Relaxed point defects in Zr3N (R-3c)

Each is one defect in a periodic cell, named by the atoms that it adds and removes. Nearby atoms may have rearranged, and its site needn't be the most stable one. Unless it was free, the lattice is the bulk crystal's, which may come from another functional.

S in place of one Zr atom (N12SZr35), relaxed in r2SCAN:
48
Lattice="2.836 8.1868 -5.2393 8.5079 1.6374 5.2393 8.5079 -1.6374 -5.2393" pbc="T T T"
Zr 10.289 4.806 -6.608
Zr 7.62 6.55 -6.594
Zr 10.525 1.669 -6.548
S 11.858 6.546 -5.715
N 5.703 3.29 -5.251
N 11.401 3.307 -5.264
N 8.526 8.175 -5.262
Zr 9.396 0.005 -4.031
Zr 6.711 1.73 -3.968
Zr 15.192 3.17 -3.961
Zr 6.641 4.873 -3.952
Zr 9.591 6.628 -4.002
Zr 15.154 6.639 -3.96
Zr 18.02 8.105 -3.974
Zr 12.358 1.691 -3.924
Zr 9.547 3.18 -3.926
Zr 3.87 3.252 -3.921
Zr 12.281 4.874 -3.877
Zr 3.892 6.653 -3.914
Zr 6.694 8.096 -3.934
Zr 12.412 8.198 -3.87
N 5.727 6.54 -2.666
N 17.001 6.544 -2.677
N 8.582 1.552 -2.63
N 14.212 1.615 -2.623
N 2.871 1.689 -2.611
N 11.379 6.559 -2.603
Zr 7.453 0.082 -1.386
Zr 16.018 4.975 -1.37
Zr 7.528 6.427 -1.352
Zr 1.892 0.103 -1.292
Zr 13.205 0.098 -1.307
Zr 10.429 1.502 -1.304
Zr 4.705 1.598 -1.292
Zr 16.059 1.561 -1.332
Zr 7.712 3.236 -1.324
Zr 13.357 3.261 -1.313
Zr 10.395 4.967 -1.348
Zr 4.749 5.056 -1.32
Zr 13.227 6.484 -1.314
Zr 10.516 8.184 -1.328
N 8.534 4.904 -0.047
N 11.361 9.793 -0.024
N 11.478 0.109 0.07
Zr 6.559 1.627 1.3
Zr 9.565 3.377 1.289
Zr 9.369 6.537 1.253
Zr 12.299 1.717 1.354

S in place of one N atom (N11SZr36), relaxed in r2SCAN:
48
Lattice="2.836 8.1868 -5.2393 8.5079 1.6374 5.2393 8.5079 -1.6374 -5.2393" pbc="T T T"
Zr 9.356 6.537 -9.034
N 8.482 4.897 -7.835
Zr 10.523 1.635 -6.563
Zr 10.358 4.825 -6.542
Zr 7.635 6.551 -6.518
Zr 13.338 6.552 -6.534
N 5.677 3.278 -5.237
N 11.352 3.283 -5.244
N 8.526 8.177 -5.234
Zr 15.152 3.227 -3.961
Zr 9.496 6.594 -3.954
Zr 6.698 1.73 -3.932
Zr 12.328 1.726 -3.932
Zr 3.854 3.196 -3.925
Zr 9.51 3.212 -3.934
Zr 6.548 4.897 -3.928
Zr 12.208 4.917 -3.929
Zr 15.149 6.643 -3.924
Zr 6.682 8.085 -3.907
Zr 12.337 8.112 -3.932
Zr 9.512 0.092 -3.788
Zr 3.847 6.464 -3.786
N 2.872 1.659 -2.64
N 8.511 1.666 -2.596
N 14.154 1.657 -2.645
N 5.708 6.535 -2.59
N 11.351 6.526 -2.64
Zr 16.016 1.728 -1.449
Zr 10.35 8.1 -1.448
Zr 7.526 0.08 -1.303
Zr 13.18 0.108 -1.329
Zr 4.714 1.55 -1.312
Zr 10.367 1.598 -1.282
Zr 7.654 3.276 -1.306
Zr 13.315 3.296 -1.307
Zr 4.71 4.965 -1.273
Zr 10.352 4.98 -1.301
Zr 16.009 4.996 -1.311
Zr 7.534 6.466 -1.304
Zr 13.164 6.463 -1.303
S 0.005 0.002 0.002
N 11.336 0.016 -0.002
N 8.51 4.91 0.008
Zr 6.524 1.64 1.298
Zr 12.227 1.641 1.283
Zr 9.504 3.368 1.306
Zr 9.34 6.558 1.328
Zr 10.506 1.656 3.798
